Relaxed crystal structures

Tb2W2C3 (C2/m), relaxed in r2SCAN:
{"group": "C2/m", "cell": {"a": 11.881, "b": 3.325, "c": 5.735, "beta": 113.25}, "sites": [["Tb", "4i", 0.3905, 0, 0.1819], ["W", "4i", 0.1561, 0, 0.3253], ["C", "2a", 0, 0, 0], ["C", "4i", 0.2506, 0, 0.7329]]}

Tb3SnC (Pm-3m), relaxed in r2SCAN:
{"group": "Pm-3m", "cell": {"a": 4.903}, "sites": [["Sn", "1a", 0, 0, 0], ["C", "1b", 0.5, 0.5, 0.5], ["Tb", "3c", 0, 0.5, 0.5]]}

Hf3WC4 (Cmmm), relaxed in r2SCAN:
{"group": "Cmmm", "cell": {"a": 9.085, "b": 6.461, "c": 3.22}, "sites": [["W", "2a", 0, 0, 0], ["Hf", "2b", 0.5, 0, 0], ["Hf", "4f", 0.25, 0.25, 0.5], ["C", "4g", 0.2445, 0, 0], ["C", "4j", 0, 0.2401, 0.5]]}

TbNbC2 (R-3m), relaxed in r2SCAN:
{"group": "R-3m", "cell": {"a": 3.315, "c": 16.849}, "sites": [["Tb", "3a", 0, 0, 0], ["Nb", "3b", 0, 0, 0.5], ["C", "6c", 0, 0, 0.2389]]}

TbTaC2 (R-3m), relaxed in r2SCAN:
{"group": "R-3m", "cell": {"a": 3.303, "c": 16.834}, "sites": [["Tb", "3a", 0, 0, 0], ["Ta", "3b", 0, 0, 0.5], ["C", "6c", 0, 0, 0.2383]]}

Tb3TlC (Pm-3m), relaxed in r2SCAN:
{"group": "Pm-3m", "cell": {"a": 4.928}, "sites": [["Tl", "1a", 0, 0, 0], ["C", "1b", 0.5, 0.5, 0.5], ["Tb", "3c", 0, 0.5, 0.5]]}

TbW2Si2C (P4/mmm), relaxed in PBEsol:
{"group": "P4/mmm", "cell": {"a": 4.179, "c": 5.281}, "sites": [["Tb", "1a", 0, 0, 0], ["W", "2e", 0, 0.5, 0.5], ["Si", "2h", 0.5, 0.5, 0.2194], ["C", "1b", 0, 0, 0.5]]}

TbW2Si2C (P4/mmm), relaxed in r2SCAN:
{"group": "P4/mmm", "cell": {"a": 4.196, "c": 5.313}, "sites": [["Tb", "1a", 0, 0, 0], ["W", "2e", 0, 0.5, 0.5], ["Si", "2h", 0.5, 0.5, 0.2193], ["C", "1b", 0, 0, 0.5]]}

Tb2W2Si2C (C2/m), relaxed in PBEsol:
{"group": "C2/m", "cell": {"a": 11.006, "b": 3.8, "c": 7.073, "beta": 125.16}, "sites": [["Tb", "4i", 0.5747, 0, 0.2964], ["W", "4i", 0.2072, 0, 0.0835], ["Si", "4i", 0.1316, 0, 0.662], ["C", "2a", 0, 0, 0]]}

Tb2W2Ge2C (C2/m), relaxed in PBEsol:
{"group": "C2/m", "cell": {"a": 11.01, "b": 3.823, "c": 7.102, "beta": 123.65}, "sites": [["Tb", "4i", 0.5704, 0, 0.2903], ["W", "4i", 0.2053, 0, 0.0788], ["Ge", "4i", 0.1372, 0, 0.6567], ["C", "2a", 0, 0, 0]]}

Tb2W2Si2C (C2/m), relaxed in r2SCAN:
{"group": "C2/m", "cell": {"a": 11.053, "b": 3.842, "c": 7.132, "beta": 125.45}, "sites": [["Tb", "4i", 0.5754, 0, 0.297], ["W", "4i", 0.2074, 0, 0.0829], ["Si", "4i", 0.1321, 0, 0.6638], ["C", "2a", 0, 0, 0]]}

Tb2W2Si2C (I4/mmm), relaxed in r2SCAN:
{"group": "I4/mmm", "cell": {"a": 4.158, "c": 14.625}, "sites": [["Tb", "4e", 0, 0, 0.1686], ["W", "4c", 0, 0.5, 0], ["Si", "4e", 0, 0, 0.3862], ["C", "2a", 0, 0, 0]]}

Tb2W2Si2C (C2/m), relaxed in r2SCAN:
{"group": "C2/m", "cell": {"a": 11.125, "b": 3.676, "c": 7.218, "beta": 110.91}, "sites": [["Tb", "4i", 0.6, 0, 0.2676], ["W", "4i", 0.8412, 0, 0.071], ["Si", "4i", 0.3214, 0, 0.298], ["C", "2a", 0, 0, 0]]}
